Relaxed structures from a DFT study of Br2 adsorbed on Ru(0001), with a quarter layer of O in hcp hollows (2×2)

They can include metastable forms and reference structures, such as a clean host or a free molecule. Learned potentials proposed many of the starting structures, and made any amorphous part.

A slab (Br2O4Ru64), relaxed in r2SCAN+rVV10 with the first 32 atoms held:
70
Lattice="10.788 0 0 -5.394 9.3427 0 0 0 24" pbc="T T F"
Ru 0 1.557 5
Ru 2.697 1.557 5
Ru 5.394 1.557 5
Ru 8.091 1.557 5
Ru -1.349 3.893 5
Ru 1.349 3.893 5
Ru 4.045 3.893 5
Ru 6.743 3.893 5
Ru -2.697 6.229 5
Ru 0 6.229 5
Ru 2.697 6.229 5
Ru 5.394 6.229 5
Ru -4.045 8.564 5
Ru -1.349 8.564 5
Ru 1.349 8.564 5
Ru 4.045 8.564 5
Ru 1.349 0.779 7.126
Ru 4.045 0.779 7.126
Ru 6.743 0.779 7.126
Ru 9.44 0.779 7.126
Ru 0 3.114 7.126
Ru 2.697 3.114 7.126
Ru 5.394 3.114 7.126
Ru 8.091 3.114 7.126
Ru -1.349 5.45 7.126
Ru 1.349 5.45 7.126
Ru 4.045 5.45 7.126
Ru 6.743 5.45 7.126
Ru -2.697 7.786 7.126
Ru 0 7.786 7.126
Ru 2.697 7.786 7.126
Ru 5.394 7.786 7.126
Ru -0.001 1.558 9.221
Ru 5.397 1.553 9.232
Ru -2.692 6.228 9.232
Ru 2.705 6.224 9.21
Ru 2.701 1.534 9.277
Ru 8.098 1.524 9.266
Ru -1.317 3.904 9.266
Ru 1.329 3.907 9.27
Ru 4.074 3.9 9.263
Ru 6.718 3.907 9.257
Ru 0.006 6.207 9.268
Ru 5.402 6.2 9.263
Ru -4.024 8.572 9.277
Ru -1.367 8.575 9.273
Ru 1.37 8.57 9.268
Ru 4.023 8.574 9.27
Ru 9.352 0.732 11.349
Ru 2.701 3.138 11.269
Ru 8.091 3.115 11.26
Ru -0.003 3.213 11.349
Ru 5.4 3.212 11.347
Ru 4.146 5.392 11.342
Ru 6.661 5.396 11.346
Ru 0.022 7.773 11.3
Ru 5.375 7.77 11.269
Ru 6.841 0.738 11.352
Ru 1.38 0.76 11.367
Ru 3.993 0.764 11.371
Ru -1.264 5.385 11.353
Ru 1.28 5.392 11.356
Ru -2.711 7.839 11.371
Ru 2.713 7.874 11.356
O -0.079 1.603 12.487
O 5.46 1.595 12.474
O -2.697 6.153 12.473
O 2.754 6.196 12.463
Br 2.627 0.041 13.468
Br 0.27 7.616 13.729

A slab (Br2O4Ru64), relaxed in r2SCAN+rVV10 with the first 32 atoms held:
70
Lattice="10.788 0 0 -5.394 9.3427 0 0 0 24" pbc="T T F"
Ru 0 1.557 5
Ru 2.697 1.557 5
Ru 5.394 1.557 5
Ru 8.091 1.557 5
Ru -1.349 3.893 5
Ru 1.349 3.893 5
Ru 4.045 3.893 5
Ru 6.743 3.893 5
Ru -2.697 6.229 5
Ru 0 6.229 5
Ru 2.697 6.229 5
Ru 5.394 6.229 5
Ru -4.045 8.564 5
Ru -1.349 8.564 5
Ru 1.349 8.564 5
Ru 4.045 8.564 5
Ru 1.349 0.779 7.126
Ru 4.045 0.779 7.126
Ru 6.743 0.779 7.126
Ru 9.44 0.779 7.126
Ru 0 3.114 7.126
Ru 2.697 3.114 7.126
Ru 5.394 3.114 7.126
Ru 8.091 3.114 7.126
Ru -1.349 5.45 7.126
Ru 1.349 5.45 7.126
Ru 4.045 5.45 7.126
Ru 6.743 5.45 7.126
Ru -2.697 7.786 7.126
Ru 0 7.786 7.126
Ru 2.697 7.786 7.126
Ru 5.394 7.786 7.126
Ru 0.007 1.556 9.228
Ru 5.401 1.559 9.218
Ru -2.704 6.221 9.235
Ru 2.703 6.226 9.244
Ru 4.024 8.584 9.249
Ru 2.698 1.53 9.27
Ru 8.101 1.533 9.256
Ru -1.322 3.901 9.275
Ru 1.326 3.903 9.275
Ru 4.075 3.902 9.265
Ru 6.717 3.895 9.262
Ru -0.002 6.206 9.27
Ru 5.39 6.2 9.26
Ru -4.014 8.578 9.262
Ru -1.374 8.574 9.259
Ru 1.376 8.576 9.252
Ru 3.966 0.71 11.34
Ru 6.844 0.718 11.333
Ru 9.365 0.734 11.344
Ru 2.717 3.107 11.29
Ru 8.069 3.102 11.262
Ru 6.678 5.416 11.33
Ru -0.001 7.812 11.258
Ru 5.391 7.787 11.254
Ru 2.698 7.911 11.329
Ru 1.434 0.722 11.352
Ru -0.005 3.16 11.374
Ru 5.41 3.179 11.415
Ru -1.316 5.423 11.375
Ru 1.284 5.437 11.356
Ru 4.129 5.42 11.401
Ru -2.707 7.882 11.352
O 5.438 1.432 12.475
O 0.009 1.48 12.491
O -2.763 6.272 12.497
O 2.692 6.346 12.457
Br 3.894 3.786 13.479
Br -0.014 4.674 13.488

A slab (Br2O4Ru64), relaxed in r2SCAN+rVV10 with the first 32 atoms held:
70
Lattice="10.788 0 0 -5.394 9.3427 0 0 0 24" pbc="T T F"
Ru 0 1.557 5
Ru 2.697 1.557 5
Ru 5.394 1.557 5
Ru 8.091 1.557 5
Ru -1.349 3.893 5
Ru 1.349 3.893 5
Ru 4.045 3.893 5
Ru 6.743 3.893 5
Ru -2.697 6.229 5
Ru 0 6.229 5
Ru 2.697 6.229 5
Ru 5.394 6.229 5
Ru -4.045 8.564 5
Ru -1.349 8.564 5
Ru 1.349 8.564 5
Ru 4.045 8.564 5
Ru 1.349 0.779 7.126
Ru 4.045 0.779 7.126
Ru 6.743 0.779 7.126
Ru 9.44 0.779 7.126
Ru 0 3.114 7.126
Ru 2.697 3.114 7.126
Ru 5.394 3.114 7.126
Ru 8.091 3.114 7.126
Ru -1.349 5.45 7.126
Ru 1.349 5.45 7.126
Ru 4.045 5.45 7.126
Ru 6.743 5.45 7.126
Ru -2.697 7.786 7.126
Ru 0 7.786 7.126
Ru 2.697 7.786 7.126
Ru 5.394 7.786 7.126
Ru 0.008 1.55 9.219
Ru 5.394 1.552 9.242
Ru -2.692 6.24 9.236
Ru 2.703 6.222 9.227
Ru 2.701 1.528 9.266
Ru 8.098 1.527 9.251
Ru -1.323 3.907 9.261
Ru 1.326 3.908 9.268
Ru 4.066 3.902 9.279
Ru 6.726 3.911 9.268
Ru 0.007 6.193 9.261
Ru 5.4 6.203 9.275
Ru -4.029 8.582 9.264
Ru -1.368 8.586 9.26
Ru 1.379 8.568 9.25
Ru 4.022 8.572 9.253
Ru 6.856 0.712 11.329
Ru 9.341 0.724 11.332
Ru 2.678 3.099 11.291
Ru 8.111 3.103 11.256
Ru -0.019 3.215 11.34
Ru -0.001 7.786 11.254
Ru 5.39 7.81 11.262
Ru -2.693 7.858 11.33
Ru 2.696 7.872 11.344
Ru 1.4 0.726 11.41
Ru 3.982 0.727 11.408
Ru 5.413 3.176 11.356
Ru -1.255 5.406 11.353
Ru 1.261 5.406 11.351
Ru 4.09 5.429 11.373
Ru 6.706 5.438 11.376
O 5.508 1.501 12.458
O -0.121 1.581 12.476
O -2.619 6.263 12.495
O 2.632 6.26 12.493
Br 2.695 1.739 13.479
Br 5.416 4.679 13.489

A slab (Br2O4Ru64), relaxed in r2SCAN+rVV10 with the first 32 atoms held:
70
Lattice="10.788 0 0 -5.394 9.3427 0 0 0 24" pbc="T T F"
Ru 0 1.557 5
Ru 2.697 1.557 5
Ru 5.394 1.557 5
Ru 8.091 1.557 5
Ru -1.349 3.893 5
Ru 1.349 3.893 5
Ru 4.045 3.893 5
Ru 6.743 3.893 5
Ru -2.697 6.229 5
Ru 0 6.229 5
Ru 2.697 6.229 5
Ru 5.394 6.229 5
Ru -4.045 8.564 5
Ru -1.349 8.564 5
Ru 1.349 8.564 5
Ru 4.045 8.564 5
Ru 1.349 0.779 7.126
Ru 4.045 0.779 7.126
Ru 6.743 0.779 7.126
Ru 9.44 0.779 7.126
Ru 0 3.114 7.126
Ru 2.697 3.114 7.126
Ru 5.394 3.114 7.126
Ru 8.091 3.114 7.126
Ru -1.349 5.45 7.126
Ru 1.349 5.45 7.126
Ru 4.045 5.45 7.126
Ru 6.743 5.45 7.126
Ru -2.697 7.786 7.126
Ru 0 7.786 7.126
Ru 2.697 7.786 7.126
Ru 5.394 7.786 7.126
Ru -0.006 1.548 9.235
Ru 5.403 1.553 9.219
Ru -2.688 6.227 9.227
Ru 2.702 6.231 9.244
Ru 5.406 6.2 9.25
Ru 2.698 1.529 9.261
Ru 8.084 1.534 9.264
Ru -1.323 3.901 9.275
Ru 1.324 3.898 9.268
Ru 4.075 3.903 9.251
Ru 6.725 3.91 9.253
Ru 0.002 6.206 9.277
Ru -4.011 8.576 9.261
Ru -1.373 8.576 9.268
Ru 1.376 8.576 9.265
Ru 4.017 8.57 9.261
Ru 3.949 0.745 11.341
Ru 9.378 0.74 11.329
Ru 2.718 3.103 11.256
Ru 8.068 3.104 11.262
Ru 5.393 3.227 11.332
Ru 4.161 5.385 11.329
Ru 6.667 5.409 11.343
Ru 0.004 7.809 11.29
Ru 5.394 7.785 11.254
Ru 1.433 0.72 11.353
Ru 6.814 0.76 11.41
Ru -0.008 3.152 11.376
Ru -1.307 5.423 11.373
Ru 1.304 5.402 11.356
Ru -2.702 7.884 11.351
Ru 2.71 7.867 11.409
O 0.009 1.474 12.495
O 5.313 1.65 12.476
O 2.803 6.158 12.457
O -2.756 6.27 12.493
Br 0.007 4.651 13.488
Br 1.182 8.473 13.479

A slab (Br2O4Ru64), relaxed in r2SCAN+rVV10 with the first 32 atoms held:
70
Lattice="10.788 0 0 -5.394 9.3427 0 0 0 24" pbc="T T F"
Ru 0 1.557 5
Ru 2.697 1.557 5
Ru 5.394 1.557 5
Ru 8.091 1.557 5
Ru -1.349 3.893 5
Ru 1.349 3.893 5
Ru 4.045 3.893 5
Ru 6.743 3.893 5
Ru -2.697 6.229 5
Ru 0 6.229 5
Ru 2.697 6.229 5
Ru 5.394 6.229 5
Ru -4.045 8.564 5
Ru -1.349 8.564 5
Ru 1.349 8.564 5
Ru 4.045 8.564 5
Ru 1.349 0.779 7.126
Ru 4.045 0.779 7.126
Ru 6.743 0.779 7.126
Ru 9.44 0.779 7.126
Ru 0 3.114 7.126
Ru 2.697 3.114 7.126
Ru 5.394 3.114 7.126
Ru 8.091 3.114 7.126
Ru -1.349 5.45 7.126
Ru 1.349 5.45 7.126
Ru 4.045 5.45 7.126
Ru 6.743 5.45 7.126
Ru -2.697 7.786 7.126
Ru 0 7.786 7.126
Ru 2.697 7.786 7.126
Ru 5.394 7.786 7.126
Ru -0.001 1.558 9.222
Ru 5.397 1.553 9.232
Ru -2.693 6.228 9.233
Ru 2.704 6.224 9.21
Ru 2.701 1.534 9.277
Ru 8.097 1.525 9.266
Ru -1.317 3.904 9.266
Ru 1.328 3.908 9.271
Ru 4.073 3.9 9.263
Ru 6.718 3.907 9.257
Ru 0.006 6.208 9.268
Ru 5.401 6.2 9.263
Ru -4.024 8.572 9.276
Ru -1.368 8.576 9.273
Ru 1.37 8.57 9.268
Ru 4.023 8.575 9.27
Ru 9.351 0.732 11.349
Ru 2.7 3.138 11.269
Ru 8.089 3.115 11.26
Ru -0.004 3.213 11.349
Ru 5.399 3.211 11.347
Ru 4.146 5.392 11.342
Ru 6.659 5.396 11.346
Ru 0.02 7.773 11.3
Ru 5.374 7.771 11.269
Ru 6.84 0.738 11.352
Ru 1.38 0.761 11.368
Ru 3.993 0.764 11.371
Ru -1.265 5.385 11.353
Ru 1.279 5.393 11.358
Ru -2.712 7.839 11.37
Ru 2.712 7.875 11.354
O -0.079 1.603 12.487
O 5.46 1.593 12.475
O -2.7 6.153 12.472
O 2.755 6.199 12.464
Br 2.628 0.041 13.468
Br 0.242 7.573 13.728

A slab (Br2O4Ru64), relaxed in rev-vdW-DF2 with the first 32 atoms held:
70
Lattice="10.8452 0 0 -5.4226 9.3922 0 0 0 24.1272" pbc="T T F"
Ru 0 1.565 5.027
Ru 2.711 1.565 5.027
Ru 5.423 1.565 5.027
Ru 8.134 1.565 5.027
Ru -1.356 3.914 5.027
Ru 1.356 3.914 5.027
Ru 4.066 3.914 5.027
Ru 6.779 3.914 5.027
Ru -2.711 6.262 5.027
Ru 0 6.262 5.027
Ru 2.711 6.262 5.027
Ru 5.423 6.262 5.027
Ru -4.066 8.609 5.027
Ru -1.356 8.609 5.027
Ru 1.356 8.609 5.027
Ru 4.066 8.609 5.027
Ru 1.356 0.783 7.164
Ru 4.066 0.783 7.164
Ru 6.779 0.783 7.164
Ru 9.49 0.783 7.164
Ru 0 3.131 7.164
Ru 2.711 3.131 7.164
Ru 5.423 3.131 7.164
Ru 8.134 3.131 7.164
Ru -1.356 5.479 7.164
Ru 1.356 5.479 7.164
Ru 4.066 5.479 7.164
Ru 6.779 5.479 7.164
Ru -2.711 7.827 7.164
Ru 0 7.827 7.164
Ru 2.711 7.827 7.164
Ru 5.423 7.827 7.164
Ru 2.712 1.54 9.318
Ru 8.144 1.545 9.303
Ru 0.007 1.565 9.278
Ru 5.429 1.567 9.269
Ru -1.333 3.92 9.322
Ru 1.335 3.923 9.324
Ru 4.093 3.922 9.312
Ru 6.756 3.915 9.31
Ru -0.002 6.242 9.318
Ru 5.419 6.235 9.308
Ru -2.718 6.254 9.283
Ru 2.716 6.259 9.293
Ru -4.038 8.622 9.31
Ru -1.378 8.619 9.307
Ru 1.38 8.62 9.3
Ru 4.048 8.628 9.297
Ru 8.112 3.117 11.326
Ru 5.42 7.828 11.317
Ru -0.001 7.854 11.321
Ru 1.44 0.726 11.412
Ru 3.99 0.715 11.4
Ru 6.879 0.723 11.393
Ru 9.416 0.739 11.404
Ru 2.731 3.122 11.353
Ru -0.005 3.174 11.432
Ru 6.715 5.445 11.39
Ru -1.324 5.454 11.433
Ru 1.294 5.468 11.415
Ru -2.72 7.921 11.412
Ru 2.713 7.951 11.389
Ru 5.441 3.196 11.471
Ru 4.152 5.449 11.458
O 5.466 1.442 12.542
O 2.71 6.378 12.525
O 0.01 1.487 12.558
O -2.779 6.306 12.565
Br 3.91 3.801 13.541
Br -0.014 4.698 13.548

A slab (Br2O4Ru64), relaxed in vdW-DF2 with the first 32 atoms held:
70
Lattice="11.1785 0 0 -5.5893 9.6809 0 0 0 24.8688" pbc="T T F"
Ru 0 1.613 5.181
Ru 2.795 1.613 5.181
Ru 5.589 1.613 5.181
Ru 8.384 1.613 5.181
Ru -1.398 4.034 5.181
Ru 1.398 4.034 5.181
Ru 4.191 4.034 5.181
Ru 6.987 4.034 5.181
Ru -2.795 6.455 5.181
Ru 0 6.455 5.181
Ru 2.795 6.455 5.181
Ru 5.589 6.455 5.181
Ru -4.191 8.874 5.181
Ru -1.398 8.874 5.181
Ru 1.398 8.874 5.181
Ru 4.191 8.874 5.181
Ru 1.398 0.807 7.384
Ru 4.191 0.807 7.384
Ru 6.987 0.807 7.384
Ru 9.782 0.807 7.384
Ru 0 3.227 7.384
Ru 2.795 3.227 7.384
Ru 5.589 3.227 7.384
Ru 8.384 3.227 7.384
Ru -1.398 5.647 7.384
Ru 1.398 5.647 7.384
Ru 4.191 5.647 7.384
Ru 6.987 5.647 7.384
Ru -2.795 8.068 7.384
Ru 0 8.068 7.384
Ru 2.795 8.068 7.384
Ru 5.589 8.068 7.384
Ru 5.595 1.618 9.546
Ru 0.007 1.619 9.56
Ru 2.796 1.585 9.609
Ru 8.393 1.587 9.592
Ru -1.37 4.042 9.611
Ru 1.375 4.043 9.614
Ru 4.223 4.043 9.604
Ru 6.958 4.036 9.6
Ru -2.8 6.445 9.567
Ru -0.002 6.431 9.604
Ru 2.797 6.448 9.578
Ru 5.584 6.423 9.597
Ru -4.159 8.89 9.598
Ru -1.424 8.887 9.594
Ru 1.427 8.889 9.588
Ru 4.17 8.895 9.584
Ru 7.103 0.74 11.747
Ru 2.818 3.219 11.696
Ru 8.361 3.213 11.664
Ru 6.906 5.604 11.742
Ru -0.001 8.095 11.657
Ru 5.587 8.069 11.654
Ru 2.798 8.208 11.742
Ru 1.497 0.741 11.767
Ru 4.104 0.729 11.752
Ru 9.696 0.756 11.757
Ru -0.006 3.284 11.784
Ru 5.611 3.311 11.829
Ru -1.354 5.616 11.781
Ru 1.322 5.632 11.761
Ru 4.295 5.613 11.81
Ru -2.804 8.177 11.764
O 0.012 1.536 12.897
O 5.636 1.49 12.878
O -2.865 6.497 12.9
O 2.795 6.568 12.858
Br 3.947 3.864 14.028
Br -0.031 4.846 14.032

A slab (Br2O4Ru64), relaxed in RPBE with the first 32 atoms held:
70
Lattice="10.939 0 0 -5.4695 9.4735 0 0 0 24.336" pbc="T T F"
Ru 0 1.579 5.07
Ru 2.735 1.579 5.07
Ru 5.47 1.579 5.07
Ru 8.204 1.579 5.07
Ru -1.368 3.947 5.07
Ru 1.368 3.947 5.07
Ru 4.102 3.947 5.07
Ru 6.837 3.947 5.07
Ru -2.735 6.316 5.07
Ru 0 6.316 5.07
Ru 2.735 6.316 5.07
Ru 5.469 6.316 5.07
Ru -4.102 8.684 5.07
Ru -1.368 8.684 5.07
Ru 1.368 8.684 5.07
Ru 4.102 8.684 5.07
Ru 1.368 0.79 7.226
Ru 4.102 0.79 7.226
Ru 6.837 0.79 7.226
Ru 9.572 0.79 7.226
Ru 0 3.158 7.226
Ru 2.735 3.158 7.226
Ru 5.469 3.158 7.226
Ru 8.204 3.158 7.226
Ru -1.368 5.526 7.226
Ru 1.368 5.526 7.226
Ru 4.102 5.526 7.226
Ru 6.837 5.526 7.226
Ru -2.735 7.895 7.226
Ru 0 7.895 7.226
Ru 2.735 7.895 7.226
Ru 5.47 7.895 7.226
Ru 5.476 1.581 9.344
Ru 0.007 1.581 9.355
Ru 2.736 1.553 9.402
Ru 8.214 1.555 9.384
Ru 6.811 3.95 9.392
Ru -1.34 3.956 9.407
Ru 1.345 3.957 9.411
Ru 4.131 3.956 9.397
Ru -2.741 6.308 9.361
Ru -0.002 6.292 9.402
Ru 2.739 6.311 9.372
Ru 5.465 6.287 9.39
Ru -4.071 8.699 9.39
Ru -1.393 8.696 9.388
Ru 1.395 8.697 9.38
Ru 4.081 8.704 9.377
Ru 8.182 3.144 11.415
Ru 2.759 3.151 11.45
Ru -0.001 7.922 11.409
Ru 5.467 7.896 11.405
Ru 1.453 0.732 11.508
Ru 4.024 0.72 11.496
Ru 6.94 0.728 11.487
Ru 9.497 0.744 11.498
Ru -0.005 3.203 11.536
Ru -1.336 5.501 11.535
Ru 1.303 5.515 11.517
Ru 6.772 5.494 11.484
Ru -2.745 7.992 11.506
Ru 2.736 8.021 11.483
Ru 5.487 3.224 11.572
Ru 4.188 5.496 11.557
O 5.52 1.443 12.648
O 2.734 6.441 12.628
O 0.007 1.494 12.663
O -2.81 6.365 12.668
Br 3.962 3.835 13.678
Br -0.031 4.741 13.684
